Relaxed crystal structures

Li11TiP5 (Cm), relaxed in r2SCAN:
{"group": "Cm", "cell": {"a": 13.988, "b": 4.126, "c": 10.346, "beta": 119.06}, "sites": [["Li", "2a", 0, 0, 0], ["Li", "2a", -0.0889, 0, 0.7033], ["Li", "2a", -0.0006, 0, 0.4966], ["Li", "2a", 0.1759, 0, 0.2844], ["Li", "2a", 0.2199, 0, 0.5907], ["Li", "2a", 0.1721, 0, 0.7935], ["Li", "2a", 0.3975, 0, 0.5385], ["Li", "2a", 0.3949, 0, 0.0768], ["Li", "2a", 0.5739, 0, 0.3827], ["Li", "2a", 0.5833, 0, 0.8774], ["Li", "2a", 0.791, 0, 0.8234], ["Ti", "2a", 0.7953, 0, 0.1965], ["P", "2a", 0.2042, 0, 0.0605], ["P", "2a", 0.3934, 0, 0.8317], ["P", "2a", 0.5983, 0, 0.641], ["P", "2a", 0.7862, 0, 0.4192], ["P", "2a", 0.974, 0, 0.2347]]}

Li3GaP2 (Cmce), relaxed in r2SCAN:
{"group": "Cmce", "cell": {"a": 11.564, "b": 11.74, "c": 5.796}, "sites": [["Ga", "8d", 0.1342, 0, 0], ["Li", "8d", 0.3836, 0, 0], ["Li", "16g", 0.122, 0.2568, 0.0172], ["P", "8f", 0, 0.117, 0.7875], ["P", "8e", 0.25, 0.1185, 0.25]]}

Li8TiP4 (P42mc), relaxed in r2SCAN:
{"group": "P4_2mc", "cell": {"a": 8.345, "c": 5.876}, "sites": [["Ti", "2c", 0, 0.5, 0], ["P", "4e", 0.233, 0.5, 0.2312], ["P", "4d", 0.2579, 0, 0.2822], ["Li", "2c", 0, 0.5, 0.5071], ["Li", "2b", 0.5, 0.5, -0.0337], ["Li", "8f", 0.2708, 0.2502, 0.0083], ["Li", "4d", 0.1632, 0, 0.7201]]}

Li3InP2 (I-42d), relaxed in r2SCAN:
{"group": "I-42d", "cell": {"a": 6.029, "c": 11.912}, "sites": [["In", "4a", 0, 0, 0], ["Li", "4b", 0, 0, 0.5], ["Li", "8c", 0, 0, 0.2544], ["P", "8d", 0.2461, 0.25, 0.125]]}

LiSrP (Pnma), relaxed in r2SCAN:
{"group": "Pnma", "cell": {"a": 7.451, "b": 4.396, "c": 7.946}, "sites": [["Sr", "4c", 0.0085, 0.25, 0.7019], ["Li", "4c", 0.1495, 0.25, 0.0678], ["P", "4c", 0.2774, 0.25, 0.4048]]}

LiSrP (P-6m2), relaxed in r2SCAN:
{"group": "P-6m2", "cell": {"a": 4.283, "c": 4.25}, "sites": [["Sr", "1a", 0, 0, 0], ["P", "1d", "1/3", "2/3", 0.5], ["Li", "1f", "2/3", "1/3", 0.5]]}
